Relaxed structures: R-3m RbErO2(0001) on Fm-3m HfO2(111)

2 cells of RbErO2(0001) on 2 of HfO2(111), with [11-20] along [10-1]; the film is strained by +4.0% and +4.0% in the plane and −2.5% along its normal. The learned potential PET-MAD placed the film on the substrate, for up to three pairs of terminations. DFT then relaxed up to 6 Å on each side of the interface, with the rest of the substrate held and the rest of the film rigid, and the same atoms of each slab alone.

The interface (6 Er, 14 Hf, 40 O and 6 Rb atoms), relaxed in r2SCAN+rVV10:
66
Lattice="3.5624 0 0 0 6.1702 0 0 0 53.76" pbc="T T F"
O 0.002 2.056 6.692
O 1.783 5.141 6.692
Hf 1.778 3.079 7.49
Hf 3.559 6.164 7.49
O 1.782 1.027 8.223
O 0.001 4.112 8.223
O 1.781 3.083 9.624
O 0 6.168 9.624
Hf 1.775 1.026 10.366
Hf 3.556 4.111 10.366
O 3.562 2.055 11.094
O 1.781 5.14 11.094
O 1.781 1.028 12.561
O 0 4.114 12.561
Hf 0 2.057 13.289
Hf 1.781 5.142 13.289
O 0 0 14.016
O 1.781 3.085 14.016
O 0 2.057 15.47
O 1.781 5.142 15.47
Hf 0 0 16.197
Hf 1.781 3.085 16.197
O 1.781 1.028 16.924
O 0 4.114 16.924
O 0 0 18.379
O 1.781 3.085 18.379
Hf 1.781 1.028 19.106
Hf 0 4.114 19.106
O 0 2.057 19.833
O 1.781 5.142 19.833
O 1.781 0.989 21.28
O 0 4.161 21.345
Hf 0 2.058 22.033
Hf 1.781 5.158 22.021
O 1.781 3.019 22.744
O 3.562 0.074 22.83
O 1.78 5.065 24.135
O 0 2.165 24.253
Hf 1.783 3.111 24.896
Hf 3.561 6.164 24.934
O 1.781 0.954 25.669
O 3.56 4.226 25.799
Rb 1.764 5.082 28.518
O 3.544 4.017 30.319
O 1.762 0.793 30.434
Er 1.762 2.884 31.359
Er 3.544 6.01 31.485
O 3.544 1.921 32.491
O 1.762 4.939 32.55
Rb 1.762 0.856 34.591
Rb 3.544 3.941 34.591
O 1.762 2.912 36.666
O 3.543 5.997 36.666
Er 3.543 1.884 37.744
Er 1.762 4.969 37.744
O 1.763 0.855 38.822
O 3.544 3.94 38.822
Rb 1.762 2.913 40.896
Rb 3.544 5.998 40.896
O 1.758 4.994 42.933
O 3.54 1.84 42.985
Er 3.54 3.921 44.025
Er 1.757 0.871 44.165
O 1.761 2.964 45.12
O 3.542 5.913 45.237
Rb 1.761 4.821 47.049

The strained slab of R-3m RbErO2(0001) alone (6 Er, 12 O and 6 Rb atoms), relaxed in r2SCAN+rVV10:
24
Lattice="3.5624 0 0 0 6.1702 0 0 0 32" pbc="T T F"
Rb 1.76 5.103 6.807
O 3.541 4.032 8.546
O 1.759 0.803 8.673
Er 1.759 2.89 9.612
Er 3.54 6.02 9.743
O 3.541 1.933 10.733
O 1.76 4.943 10.792
Rb 1.762 0.862 12.848
Rb 3.543 3.947 12.848
O 1.762 2.918 14.923
O 3.543 6.003 14.923
Er 3.543 1.89 16.001
Er 1.762 4.976 16.001
O 1.763 0.862 17.079
O 3.544 3.947 17.079
Rb 1.762 2.919 19.154
Rb 3.543 6.004 19.154
O 3.54 1.847 21.243
O 1.758 5.001 21.191
Er 3.54 3.928 22.283
Er 1.757 0.877 22.422
O 1.761 2.97 23.378
O 3.542 5.92 23.495
Rb 1.761 4.828 25.306
